Relaxed structures from a DFT study of interstitial W in HfZrO4 (P-1)

They can include metastable forms and reference structures, such as a clean host or a free molecule. Learned potentials proposed many of the starting structures, and made any amorphous part.

A periodic cell (Hf12O48WZr12, charge +4), relaxed in DD-RSH-CAM:
73
Lattice="-6.0065 5.1987 -5.2178 -6.0416 -5.2094 -5.2139 -3.3502 0.0228 10.493" pbc="T T T"
O -8.592 -0.921 -7.04
Zr -10.27 0.204 -6.665
Hf -7.446 -2.427 -6.31
Hf -7.435 2.833 -6.303
O -9.056 1.665 -5.922
O -10.944 -1.292 -5.294
O -6.283 -4.01 -5.056
O -6.074 1.06 -5.059
O -11.399 1.249 -5.025
O -8.112 -1.741 -4.442
O -8.155 3.485 -4.416
Hf -4.781 -2.998 -4.082
Hf -9.864 -2.809 -4.091
Hf -9.858 2.372 -4.081
Hf -4.758 2.545 -4.059
Zr -7.062 -0.226 -3.656
Zr -12.068 -0.258 -3.634
O -8.649 0.899 -3.326
O -5.106 -1.053 -3.146
O -10.475 -1.371 -2.676
O -5.406 3.967 -2.688
O -5.825 -3.719 -2.414
O -10.931 1.306 -2.435
O -5.746 1.423 -2.446
O -12.811 -0.983 -1.767
O -7.549 -0.912 -1.784
O -2.524 -0.889 -1.846
O -7.725 4.3 -1.796
Zr -4.269 0.227 -1.485
Zr -14.436 0.177 -1.412
Zr -9.377 0.19 -1.45
Hf -6.49 2.841 -1.055
Hf -6.566 -2.475 -0.904
O -8.183 1.699 -0.763
O -3.06 1.68 -0.789
O -8.234 -3.523 -0.667
O -4.952 -1.277 -0.16
O -10.069 -1.302 -0.083
O -10.514 1.262 0.129
O -5.359 1.254 0.166
O -12.434 -1.677 0.812
O -7.229 3.503 0.805
O -7.234 -1.727 0.961
Hf -8.927 2.418 1.063
Hf -8.95 -2.833 1.182
Zr -11.256 -0.217 1.517
Zr -6.017 -0.158 1.533
Zr -1.021 -0.225 1.554
O -7.744 0.906 1.802
O -7.755 -4.327 1.937
O -12.902 0.885 1.937
O -2.654 0.915 1.892
O -9.709 -1.349 2.481
O -4.589 -1.348 2.543
O -9.5 3.863 2.585
O -10.188 1.451 2.695
O -10.04 -3.873 2.833
O -4.967 1.321 2.786
Zr -8.718 0.222 3.431
O -6.867 -0.81 3.764
Zr -3.39 0.207 3.755
Hf -5.564 -2.464 4.163
Hf -5.557 2.787 4.198
O -7.256 -3.55 4.575
O -7.238 1.532 4.623
O -9.087 -1.363 5.066
O -4.04 -1.293 5.181
O -9.179 3.861 5.181
O -4.469 1.244 5.428
W -7.573 -0.196 5.601
O -6.345 -1.631 6.047
Zr -4.885 -0.186 6.918
O -6.796 0.947 7.015

A periodic cell (Hf12O48WZr12, charge +3, net moment 1 μB), relaxed in DD-RSH-CAM:
73
Lattice="-6.0065 5.1987 -5.2178 -6.0416 -5.2094 -5.2139 -3.3502 0.0228 10.493" pbc="T T T"
O -8.589 -0.93 -7.036
Zr -10.266 0.201 -6.676
Hf -7.421 -2.433 -6.309
Hf -7.441 2.85 -6.323
O -9.054 1.666 -5.929
O -10.951 -1.293 -5.297
O -6.289 -4.032 -5.068
O -6.051 1.059 -5.046
O -11.393 1.25 -5.026
O -8.112 -1.737 -4.435
O -8.153 3.485 -4.419
Hf -4.759 -2.99 -4.108
Hf -9.859 -2.811 -4.089
Hf -9.854 2.372 -4.081
Hf -4.745 2.528 -4.068
Zr -7.04 -0.234 -3.664
Zr -12.072 -0.257 -3.636
O -8.638 0.898 -3.332
O -5.093 -1.05 -3.123
O -10.476 -1.362 -2.682
O -5.407 3.96 -2.694
O -5.817 -3.715 -2.421
O -10.926 1.311 -2.43
O -5.765 1.422 -2.44
O -12.826 -0.989 -1.788
O -7.547 -0.914 -1.788
O -2.544 -0.873 -1.826
O -7.724 4.298 -1.799
Zr -9.373 0.197 -1.452
Zr -4.271 0.249 -1.47
Zr -14.472 0.168 -1.438
Hf -6.498 2.842 -1.054
Hf -6.557 -2.471 -0.911
O -8.187 1.701 -0.757
O -3.055 1.683 -0.754
O -8.217 -3.529 -0.67
O -4.952 -1.276 -0.151
O -10.061 -1.292 -0.088
O -10.51 1.261 0.138
O -5.368 1.257 0.177
O -12.43 -1.662 0.798
O -7.242 3.509 0.802
O -7.237 -1.721 0.951
Hf -8.949 2.428 1.077
Hf -8.956 -2.838 1.181
Zr -11.247 -0.217 1.521
Zr -6.029 -0.164 1.547
Zr -1.011 -0.227 1.547
O -7.753 0.914 1.815
O -7.747 -4.32 1.926
O -12.912 0.853 1.93
O -2.645 0.916 1.896
O -9.7 -1.342 2.479
O -4.584 -1.348 2.534
O -9.543 3.868 2.561
O -10.182 1.437 2.715
O -10.042 -3.869 2.819
O -4.957 1.325 2.782
Zr -8.7 0.216 3.471
O -6.864 -0.825 3.745
Zr -3.392 0.21 3.757
Hf -5.587 -2.455 4.176
Hf -5.562 2.794 4.192
O -7.265 -3.576 4.55
O -7.223 1.561 4.603
O -9.086 -1.408 5.047
O -4.053 -1.285 5.153
O -9.182 3.855 5.166
O -4.453 1.271 5.416
W -7.536 -0.179 5.654
O -6.333 -1.757 6.113
Zr -4.994 -0.178 6.87
O -6.763 1.025 7.102

A periodic cell (Hf12O48WZr12, charge +2), relaxed in DD-RSH-CAM:
73
Lattice="-6.0065 5.1987 -5.2178 -6.0416 -5.2094 -5.2139 -3.3502 0.0228 10.493" pbc="T T T"
O -8.578 -0.922 -7.047
Zr -10.255 0.204 -6.7
Hf -7.426 2.865 -6.357
Hf -7.407 -2.425 -6.326
O -9.055 1.686 -5.964
O -10.946 -1.288 -5.317
O -6.287 -4.033 -5.094
O -6.05 1.093 -5.084
O -11.381 1.258 -5.045
O -8.114 -1.732 -4.441
O -8.137 3.488 -4.437
Hf -9.847 -2.803 -4.1
Hf -9.838 2.377 -4.099
Zr -12.068 -0.246 -3.655
Zr -6.995 -0.239 -3.697
O -8.621 0.899 -3.365
O -5.098 -1.098 -3.07
O -10.473 -1.347 -2.704
O -5.397 3.947 -2.711
O -5.771 1.41 -2.461
O -5.813 -3.731 -2.446
O -10.915 1.333 -2.446
O -12.822 -0.971 -1.81
O -7.55 -0.91 -1.811
O -2.532 -0.845 -1.821
O -7.713 4.301 -1.819
Zr -14.489 0.178 -1.474
Zr -9.359 0.211 -1.482
Zr -4.258 0.259 -1.47
Hf -6.491 2.843 -1.075
Hf -6.536 -2.452 -0.95
O -8.176 1.706 -0.771
O -3.051 1.697 -0.752
O -8.188 -3.521 -0.694
O -4.941 -1.267 -0.153
O -10.045 -1.275 -0.111
O -10.5 1.271 0.121
O -5.365 1.265 0.164
O -12.405 -1.655 0.782
O -7.239 3.523 0.78
O -7.23 -1.703 0.915
Hf -8.958 2.444 1.071
Hf -8.948 -2.825 1.161
Zr -11.223 -0.203 1.506
Zr -6.03 -0.16 1.542
Zr -0.988 -0.223 1.527
O -7.739 0.942 1.814
O -7.733 -4.302 1.9
O -12.916 0.83 1.903
O -2.632 0.917 1.875
O -9.684 -1.322 2.46
O -4.575 -1.335 2.515
O -9.542 3.872 2.538
O -10.179 1.435 2.697
O -10.029 -3.844 2.795
O -4.941 1.337 2.764
Zr -8.67 0.235 3.486
O -6.882 -0.841 3.716
Zr -3.38 0.222 3.742
Hf -5.594 -2.423 4.174
Hf -5.56 2.802 4.175
O -7.265 -3.567 4.522
O -7.199 1.588 4.582
O -9.119 -1.405 5.041
O -4.038 -1.275 5.111
O -9.174 3.875 5.143
O -4.421 1.3 5.385
W -7.568 -0.177 5.718
O -6.305 -1.803 6.159
Hf -8.083 -2.957 6.356
Hf -8.073 2.545 6.383
Zr -5.06 -0.159 6.807
O -6.751 1.06 7.138

A periodic cell (Hf12O48WZr12, charge +1, net moment 1 μB), relaxed in DD-RSH-CAM:
73
Lattice="-6.0065 5.1987 -5.2178 -6.0416 -5.2094 -5.2139 -3.3502 0.0228 10.493" pbc="T T T"
O -8.601 -0.964 -7.087
Zr -10.258 0.202 -6.701
Hf -7.405 -2.414 -6.321
Hf -7.381 2.826 -6.334
O -9.031 1.662 -5.965
O -10.949 -1.285 -5.315
O -6.275 -4.002 -5.093
O -6.119 1.179 -5.072
O -11.376 1.27 -5.074
O -8.157 -1.712 -4.461
O -8.124 3.494 -4.456
Hf -9.852 -2.817 -4.086
Hf -9.832 2.388 -4.118
Zr -12.068 -0.237 -3.677
Zr -7.037 -0.236 -3.672
O -8.652 0.937 -3.336
O -5.291 -1.311 -2.878
O -10.503 -1.34 -2.705
O -5.388 3.916 -2.7
O -5.82 -3.845 -2.466
O -10.955 1.342 -2.449
O -5.767 1.37 -2.433
O -12.854 -1.005 -1.848
O -7.673 -0.918 -1.815
O -2.544 -0.892 -1.838
O -7.704 4.276 -1.835
Zr -14.476 0.197 -1.474
Zr -9.393 0.226 -1.474
Zr -4.228 0.269 -1.456
Hf -6.503 -2.403 -1.059
Hf -6.486 2.824 -1.066
O -8.178 1.697 -0.752
O -8.157 -3.528 -0.731
O -3.008 1.661 -0.691
O -10.068 -1.281 -0.12
O -4.927 -1.271 -0.142
O -10.501 1.281 0.145
O -5.35 1.283 0.161
O -12.42 -1.593 0.73
O -7.245 -1.68 0.772
O -7.257 3.549 0.761
Hf -8.915 -2.814 1.119
Hf -8.941 2.418 1.093
Zr -11.189 -0.203 1.524
Zr -6.03 -0.22 1.527
Zr -0.968 -0.222 1.529
O -7.689 0.978 1.836
O -7.717 -4.277 1.896
O -12.864 0.896 1.926
O -2.602 0.926 1.884
O -9.657 -1.338 2.451
O -4.476 -1.335 2.492
O -9.568 3.878 2.53
O -10.099 1.392 2.731
O -10.009 -3.852 2.803
O -4.916 1.331 2.774
O -6.829 -0.987 3.336
Zr -8.555 0.186 3.547
Zr -3.353 0.219 3.74
Hf -5.598 -2.387 4.135
Hf -5.576 2.793 4.169
O -7.253 -3.563 4.532
O -7.171 1.491 4.636
O -9.158 -1.35 5.051
O -4.065 -1.266 5.116
O -9.155 3.913 5.139
O -4.418 1.297 5.392
W -7.794 -0.084 6.011
O -6.383 -1.666 6.096
Hf -8.085 -2.94 6.359
Hf -8.046 2.559 6.387
Zr -5.077 -0.144 6.821
O -6.653 1.187 7.257

A periodic cell (Hf12O48WZr12), relaxed in DD-RSH-CAM:
73
Lattice="-6.0065 5.1987 -5.2178 -6.0416 -5.2094 -5.2139 -3.3502 0.0228 10.493" pbc="T T T"
O -8.573 -0.88 -7.039
Zr -10.302 0.282 -6.784
Hf -7.4 -2.367 -6.329
Hf -7.398 2.796 -6.3
O -9.051 1.676 -5.913
O -10.957 -1.259 -5.357
O -6.135 -4.011 -5.073
O -6.267 1.201 -5.084
O -11.388 1.299 -5.056
O -8.136 -1.711 -4.442
O -8.12 3.507 -4.438
Hf -9.848 -2.803 -4.109
Hf -4.74 -2.68 -4.074
Hf -9.822 2.392 -4.097
Zr -12.043 -0.214 -3.706
Zr -6.992 -0.224 -3.672
O -8.627 0.929 -3.326
O -5.291 3.816 -2.833
O -10.491 -1.33 -2.724
O -5.402 -1.269 -2.678
O -5.816 1.333 -2.455
O -5.911 -3.751 -2.381
O -10.944 1.335 -2.439
O -12.847 -1.009 -1.913
O -2.578 -0.946 -1.855
O -7.734 -0.909 -1.819
O -7.652 4.314 -1.782
Zr -14.549 0.164 -1.639
Zr -9.39 0.229 -1.466
Zr -4.24 0.216 -1.475
Hf -6.476 2.812 -1.061
Hf -6.523 -2.345 -1.025
O -8.223 -3.48 -0.723
O -8.143 1.687 -0.731
O -3.015 1.685 -0.748
O -10.097 -1.258 -0.095
O -4.931 -1.256 -0.075
O -10.442 1.308 0.177
O -5.355 1.288 0.153
O -7.293 -1.635 0.805
W -13.812 -0.094 0.831
O -7.231 3.532 0.768
O -12.403 -1.7 0.877
Hf -8.976 -2.783 1.123
Hf -8.897 2.396 1.126
Zr -6.04 -0.22 1.563
Zr -0.959 -0.186 1.588
Zr -11.143 -0.131 1.618
O -7.708 -4.223 1.847
O -7.699 0.939 1.904
O -2.638 0.958 1.893
O -12.658 1.245 2.047
O -4.48 -1.329 2.525
O -9.642 3.871 2.458
O -9.592 -1.325 2.551
O -10.109 -3.819 2.752
O -9.987 1.364 2.816
O -4.941 1.356 2.78
O -6.832 -0.987 3.385
Zr -8.468 0.206 3.749
Zr -3.368 0.245 3.75
Hf -5.589 2.827 4.147
Hf -5.602 -2.403 4.188
O -7.243 1.638 4.532
O -7.183 -3.713 4.65
O -4.05 -1.266 5.108
O -9.126 3.847 5.06
O -9.177 -1.284 5.154
O -4.49 1.288 5.379
O -6.41 -1.582 5.959
Hf -8.073 2.261 6.365
Zr -5.169 -0.201 6.753
O -6.841 0.904 7.156

A periodic cell (Hf12O48WZr12, charge +4, net moment 2 μB), relaxed in DD-RSH-CAM:
73
Lattice="-6.0065 5.1987 -5.2178 -6.0416 -5.2094 -5.2139 -3.3502 0.0228 10.493" pbc="T T T"
O -8.566 -0.921 -7.048
Zr -10.251 0.206 -6.671
Hf -7.418 -2.431 -6.314
Hf -7.441 2.866 -6.32
O -9.035 1.666 -5.928
O -10.933 -1.288 -5.301
O -6.275 -4.021 -5.074
O -6.006 1.032 -5.033
O -11.378 1.255 -5.028
O -8.088 -1.741 -4.444
O -8.141 3.493 -4.427
Hf -4.761 -2.997 -4.104
Hf -9.847 -2.802 -4.095
Hf -9.842 2.377 -4.082
Hf -4.753 2.56 -4.07
Zr -7.055 -0.229 -3.654
Zr -12.055 -0.252 -3.64
O -8.631 0.908 -3.327
O -5.097 -1.047 -3.142
O -10.463 -1.362 -2.685
O -5.393 3.973 -2.697
O -5.807 -3.713 -2.424
O -10.916 1.314 -2.431
O -5.732 1.433 -2.447
O -12.812 -0.993 -1.785
O -7.538 -0.911 -1.788
O -2.523 -0.863 -1.835
O -7.715 4.296 -1.808
Zr -4.261 0.242 -1.467
Zr -14.443 0.175 -1.439
Zr -9.365 0.198 -1.448
Hf -6.481 2.846 -1.059
Hf -6.544 -2.468 -0.913
O -8.169 1.7 -0.756
O -3.046 1.688 -0.775
O -8.201 -3.527 -0.673
O -4.935 -1.274 -0.154
O -10.065 -1.293 -0.096
O -10.501 1.27 0.138
O -5.349 1.262 0.17
O -12.418 -1.693 0.805
O -7.226 3.518 0.794
O -7.225 -1.708 0.949
Hf -8.927 2.442 1.058
Hf -8.931 -2.834 1.165
Zr -11.257 -0.218 1.499
Zr -5.994 -0.164 1.532
Zr -1.007 -0.215 1.548
O -7.732 0.922 1.816
O -7.731 -4.313 1.93
O -12.899 0.867 1.929
O -2.635 0.924 1.89
O -9.682 -1.324 2.456
O -4.576 -1.344 2.534
O -9.52 3.872 2.561
O -10.161 1.439 2.71
O -10.027 -3.858 2.809
O -4.945 1.325 2.774
Zr -8.715 0.222 3.385
Zr -3.374 0.213 3.75
O -6.86 -0.818 3.75
Hf -5.57 -2.458 4.168
Hf -5.547 2.784 4.181
O -7.237 -3.58 4.566
O -7.208 1.516 4.612
O -9.045 -1.396 5.005
O -4.044 -1.283 5.158
O -9.169 3.853 5.168
O -4.435 1.27 5.409
W -7.525 -0.192 5.652
O -6.343 -1.705 6.113
Zr -4.929 -0.167 6.866
O -6.766 0.957 7.07

A periodic cell (Hf12O48WZr12, charge +5, atomic moments summing to 0.9 μB), relaxed in r2SCAN:
73
Lattice="-6.0065 5.1987 -5.2178 -6.0416 -5.2094 -5.2139 -3.3502 0.0228 10.493" pbc="T T T"
O -8.585 -0.901 -6.935
Zr -10.55 0.196 -6.867
O -9.051 1.638 -6.008
W -7.864 0.215 -5.524
O -10.912 -1.235 -5.359
O -6.229 -3.856 -5.136
O -11.366 1.315 -5.127
O -6.345 1.361 -4.986
O -8.158 -1.495 -4.544
O -8.143 3.52 -4.5
Hf -9.864 -2.767 -4.129
Hf -9.853 2.494 -4.094
Zr -12 -0.193 -3.695
O -8.566 0.811 -3.716
Zr -6.626 -0.222 -3.304
O -5.348 3.863 -2.772
O -10.399 -1.318 -2.714
O -5.184 -1.446 -2.632
O -5.93 -3.824 -2.54
O -10.836 1.377 -2.49
O -5.708 1.37 -2.414
O -12.705 -0.876 -1.792
O -2.458 -0.859 -1.838
O -7.611 4.37 -1.838
O -7.625 -0.88 -1.715
Zr -14.382 0.225 -1.501
Zr -9.4 0.183 -1.467
Zr -4.113 0.243 -1.433
Hf -6.45 2.849 -1.109
Hf -6.472 -2.424 -0.984
O -8.167 1.764 -0.929
O -8.184 -3.455 -0.769
O -2.97 1.762 -0.778
O -10.02 -1.252 -0.093
O -4.871 -1.255 -0.067
O -5.333 1.327 0.134
O -10.461 1.303 0.2
O -7.146 3.496 0.757
O -12.321 -1.701 0.883
O -7.208 -1.721 0.851
Hf -8.83 2.487 0.957
Hf -8.917 -2.829 1.112
Zr -11.108 -0.21 1.53
Zr -6.024 -0.172 1.503
Zr -0.971 -0.173 1.463
O -7.708 -4.317 1.816
O -7.885 0.895 1.806
O -2.62 0.985 1.783
O -12.893 0.883 1.876
O -9.632 -1.422 2.523
O -4.443 -1.3 2.503
O -9.54 3.711 2.486
O -10.019 -3.948 2.733
O -4.955 1.402 2.724
O -10.307 1.07 3.207
O -6.714 -0.866 3.422
Zr -8.326 0.24 3.712
Zr -3.343 0.275 3.697
Hf -10.609 -2.554 4.112
Hf -5.534 -2.361 4.144
Hf -10.593 3.003 4.141
Hf -5.526 2.82 4.154
O -7.26 -3.438 4.446
O -7.306 1.801 4.478
O -3.985 -1.244 5.092
O -9.338 -1.052 5.118
O -9.101 3.996 5.129
O -4.474 1.311 5.344
O -6.337 -1.688 6.005
Hf -7.959 -2.837 6.344
Hf -7.942 2.446 6.364
Zr -5.121 -0.2 6.716
O -6.849 0.895 7.067

A periodic cell (Hf12O48WZr12, charge +1, atomic moments summing to 0.9 μB), relaxed in r2SCAN:
73
Lattice="-6.0065 5.1987 -5.2178 -6.0416 -5.2094 -5.2139 -3.3502 0.0228 10.493" pbc="T T T"
O -8.538 -0.882 -7.012
Zr -10.263 0.266 -6.678
Hf -7.391 -2.382 -6.325
Hf -7.384 2.783 -6.319
O -9.046 1.685 -5.925
O -10.934 -1.284 -5.347
O -6.143 -4.014 -5.092
O -6.275 1.208 -5.105
O -11.395 1.285 -5.067
O -8.129 -1.753 -4.422
O -8.122 3.449 -4.427
Hf -9.857 -2.816 -4.118
Hf -9.84 2.387 -4.088
Zr -12.044 -0.227 -3.686
Zr -6.986 -0.23 -3.686
O -8.663 0.89 -3.372
O -5.236 3.887 -2.871
O -10.473 -1.356 -2.711
O -5.381 -1.298 -2.684
O -10.97 1.338 -2.451
O -5.835 1.375 -2.479
O -5.821 -3.819 -2.446
O -12.836 -0.976 -1.842
O -7.691 -0.899 -1.79
O -2.549 -0.937 -1.833
O -7.615 4.318 -1.775
Zr -9.386 0.217 -1.475
Zr -4.242 0.211 -1.483
Hf -6.499 -2.377 -1.062
Hf -6.478 2.801 -1.059
O -8.209 -3.468 -0.782
O -8.152 1.717 -0.764
O -3.016 1.699 -0.774
O -10.078 -1.276 -0.09
O -4.908 -1.288 -0.088
O -5.369 1.283 0.131
O -10.453 1.303 0.168
O -7.267 -1.688 0.786
W -13.793 -0.094 0.776
O -7.217 3.492 0.797
O -12.4 -1.703 0.904
Hf -8.969 -2.778 1.088
Hf -8.903 2.389 1.116
Zr -6.033 -0.236 1.537
Zr -1 -0.233 1.542
Zr -11.091 -0.15 1.613
O -7.737 -4.244 1.796
O -2.659 0.914 1.836
O -7.726 0.905 1.855
O -12.687 1.191 2.025
O -9.555 -1.346 2.543
O -4.448 -1.349 2.522
O -9.624 3.852 2.452
O -10.149 -3.801 2.721
O -10.006 1.366 2.799
O -4.96 1.359 2.756
O -6.805 -0.989 3.396
Zr -8.59 -5.013 3.543
Zr -8.459 0.204 3.745
Zr -3.373 0.232 3.739
Hf -5.574 2.815 4.135
Hf -5.584 -2.41 4.175
O -7.241 1.67 4.512
O -7.186 -3.693 4.62
O -4.027 -1.282 5.105
O -9.13 3.838 5.057
O -9.164 -1.294 5.152
O -4.491 1.295 5.349
O -6.394 -1.614 5.962
Hf -8.073 -2.64 6.392
Hf -8.08 2.263 6.355
Zr -5.165 -0.201 6.733
O -6.874 0.879 7.107
